Relaxed surfaces of GeS2 (Fd-3m)

Miller indices refer to the conventional cell with roughly a = 9.8 Å. A slab's termination, or an adsorbate's site, needn't be the most stable one. Unless it was free, the lattice is the bulk crystal's, which may come from another functional.

A (100) slab (12 Ge and 24 S atoms), relaxed in r2SCAN:
36
Lattice="6.9279 0 0 0 6.9279 0 0 0 26.2168" pbc="T T F"
S 5.738 1.536 6.724
S 4.659 5.388 6.724
S 2.072 1.755 6.943
S 1.397 5.168 6.943
Ge 3.831 0.479 7.277
Ge 6.566 6.444 7.277
Ge 1.764 1.778 9.361
S 0.029 3.428 9.442
S 3.44 3.496 9.442
Ge 1.705 5.146 9.361
S 3.427 0.065 9.488
S 0.042 6.859 9.488
S 1.722 1.781 11.801
S 1.746 5.142 11.801
S 5.186 1.778 11.901
Ge 0.007 3.439 11.868
Ge 3.462 3.484 11.868
S 5.211 5.145 11.901
Ge 5.176 1.725 14.309
S 6.882 3.449 14.275
S 3.515 3.474 14.275
Ge 5.221 5.198 14.309
S 3.518 0.01 14.376
S 6.879 6.914 14.376
S 1.668 1.69 16.689
S 5.164 1.703 16.735
S 1.801 5.233 16.689
S 5.232 5.22 16.735
Ge 6.882 0.027 16.816
Ge 3.515 6.896 16.816
Ge 1.253 2.094 18.9
Ge 2.216 4.829 18.9
S 6.905 0.336 19.234
S 3.492 6.588 19.234
S 3.272 2.922 19.453
S 0.197 4.001 19.453

A (311) slab (16 Ge and 32 S atoms), relaxed in r2SCAN with the first 16 atoms held:
48
Lattice="6.9279 0 0 -3.464 11.4886 0 0 0 25.7374" pbc="T T F"
S 5.196 4.64 11.423
S 1.732 4.67 11.36
S 0.049 10.429 11.444
S 3.415 10.429 11.444
Ge 5.196 0.522 12.151
S -0.049 2.104 12.858
S 3.513 2.104 12.858
S -1.732 7.863 12.942
S 1.732 7.893 12.879
Ge 5.196 3.655 13.628
Ge 0 9.4 13.628
Ge 3.464 9.4 13.628
S 1.732 10.937 14.314
S -0.049 5.207 14.398
S 3.513 5.207 14.398
S -1.732 10.907 14.377
S 1.545 1.699 6.104
S 0.962 6.693 6.953
Ge 3.511 8.209 7.598
S -1.567 9.729 7.743
Ge 1.653 2.705 7.864
Ge 0.112 8.406 8.04
S 3.311 4.235 8.401
S 1.861 9.831 8.421
S -0.085 4.13 8.565
Ge 1.576 5.768 9.153
S 3.33 7.265 9.845
S 1.759 1.611 9.922
S 5.179 1.594 9.975
S -0.02 7.365 10.057
Ge -0.01 3.117 10.704
Ge 3.458 3.162 10.674
Ge 1.774 8.873 10.725
Ge -1.865 6.813 15.129
S 3.431 8.361 15.769
S 1.802 2.571 15.929
S 5.288 2.721 15.929
S -0.099 8.313 15.882
Ge -0.044 4.323 16.453
Ge -1.556 10.002 16.486
Ge 3.379 4.216 16.774
S 5.111 5.768 17.329
S 0.126 11.241 17.342
S 1.523 5.465 17.529
S 3.609 10.603 17.758
Ge 2.379 1.52 17.862
S 3.589 3.046 18.824
S 0.664 0.679 19.015

A (110) slab (12 Ge and 24 S atoms), relaxed in r2SCAN:
36
Lattice="6.9279 0 0 0 9.7976 0 0 0 24.2919" pbc="T T F"
Ge 0.68 9.286 6.113
S 6.79 7.085 6.587
S 5.346 2.05 6.914
S 5.621 0.04 7.298
S 2.286 9.007 7.934
Ge 1.122 7.26 8.342
S 1.766 5.061 8.745
S 5.17 5.131 8.742
Ge 5.237 2.896 8.909
S 3.524 2.589 10.317
S 6.92 2.608 10.39
S 0.005 7.412 10.412
Ge 0.026 5.041 10.506
Ge 3.47 5.172 10.471
S 3.571 7.437 10.589
Ge 1.838 7.475 12.048
S 1.726 0.026 12.135
S 5.2 0.167 12.136
Ge 5.09 2.576 12.244
S 5.202 4.924 12.157
S 1.728 5.066 12.156
S 3.356 2.538 13.703
Ge 6.902 0.142 13.786
Ge 3.458 0.273 13.821
S 6.923 2.514 13.88
S 0.008 7.507 13.902
S 3.404 7.488 13.975
Ge 1.691 7.795 15.383
S 5.162 0.162 15.546
S 1.758 0.232 15.55
Ge 5.806 2.361 15.95
S 4.642 4.108 16.358
S 1.307 4.939 16.994
S 1.582 6.948 17.378
S 0.138 2.187 17.705
Ge 6.248 4.387 18.178

A (221) slab (28 Ge and 56 S atoms), relaxed in r2SCAN:
84
Lattice="6.9279 0 0 0 20.7837 0 0 0 25.3305" pbc="T T F"
S 2.248 6.107 6.471
S 2.331 9.612 6.697
S 5.871 9.929 6.884
Ge 0.966 4.505 7.243
S 1.422 2.523 7.26
S 3.425 12.898 7.454
S 4.842 3.385 7.564
S 5.806 5.185 7.666
Ge 3.965 10.778 7.705
Ge 1.44 18.078 7.93
Ge 2.04 7.777 7.962
S 6.884 13.078 7.996
S 4.938 15.818 8.625
Ge 6.763 10.985 8.666
S 1.485 15.811 8.671
S 0.185 7.677 9.17
Ge 4.913 13.518 9.158
S 3.482 7.732 9.593
S 6.683 18.528 9.609
S 3.151 18.561 9.57
Ge 4.951 2.81 9.701
S 4.795 10.973 9.842
S 1.511 10.724 10.083
S 1.476 0.566 10.25
S 4.914 0.624 10.153
Ge 6.648 16.203 10.307
Ge 3.209 16.251 10.282
Ge 1.608 8.504 10.828
S 6.67 3.53 10.926
S 3.236 13.971 10.909
S 3.263 3.522 10.982
S 6.528 13.936 11.018
Ge 1.459 19.012 11.18
Ge 3.174 1.096 11.83
Ge 6.8 1.133 11.874
S 4.915 16.738 11.904
S 1.468 16.768 11.908
S 1.555 6.251 11.975
S 5.015 6.293 12
S 6.759 9.079 12.523
S 3.175 9.163 12.611
Ge 4.959 4.041 12.665
Ge 4.907 14.433 12.665
S 3.175 19.703 12.719
S 6.759 19.787 12.808
S 5.015 1.789 13.33
S 1.555 1.832 13.355
S 1.468 12.098 13.423
S 4.915 12.129 13.427
Ge 6.8 6.949 13.456
Ge 3.174 6.986 13.501
Ge 1.459 9.855 14.15
S 3.263 4.561 14.348
S 6.528 14.93 14.313
S 6.67 4.553 14.404
S 3.236 14.895 14.422
Ge 1.608 20.362 14.503
Ge 3.209 12.615 15.048
Ge 6.648 12.664 15.024
S 1.476 7.516 15.081
S 4.914 7.459 15.177
S 1.511 18.142 15.247
S 4.795 17.893 15.489
Ge 4.951 5.273 15.629
S 3.482 0.351 15.737
S 6.683 10.339 15.721
S 3.151 10.305 15.76
S 0.185 0.405 16.16
Ge 4.913 15.348 16.172
S 4.938 13.048 16.706
S 1.485 13.055 16.659
Ge 6.763 17.882 16.664
S 6.884 15.788 17.334
Ge 2.04 0.305 17.368
Ge 1.44 10.788 17.4
Ge 3.965 18.088 17.626
S 5.806 2.898 17.665
S 4.842 4.697 17.767
S 3.425 15.968 17.876
Ge 0.966 3.578 18.088
S 1.422 5.559 18.07
S 5.871 18.937 18.446
S 2.331 19.254 18.633
S 2.248 1.976 18.859
